Relaxed crystal structures

Fe2WGe (Fm-3m), relaxed in PBE:
{"group": "Fm-3m", "cell": {"a": 5.885}, "sites": [["W", "4a", 0, 0, 0], ["Ge", "4b", 0.5, 0.5, 0.5], ["Fe", "8c", 0.25, 0.25, 0.25]]}

W2Fe3Ni (P63/mmc), relaxed in PBE:
{"group": "P6_3/mmc", "cell": {"a": 4.683, "c": 7.813}, "sites": [["W", "4f", "1/3", "2/3", 0.0645], ["Ni", "2a", 0, 0, 0], ["Fe", "6h", 0.8299, 0.6598, 0.25]]}

WMnFe2 (F-43m), relaxed in PBE:
{"group": "F-43m", "cell": {"a": 5.843}, "sites": [["W", "4a", 0, 0, 0], ["Fe", "4b", 0.5, 0.5, 0.5], ["Fe", "4c", 0.25, 0.25, 0.25], ["Mn", "4d", 0.75, 0.75, 0.75]]}
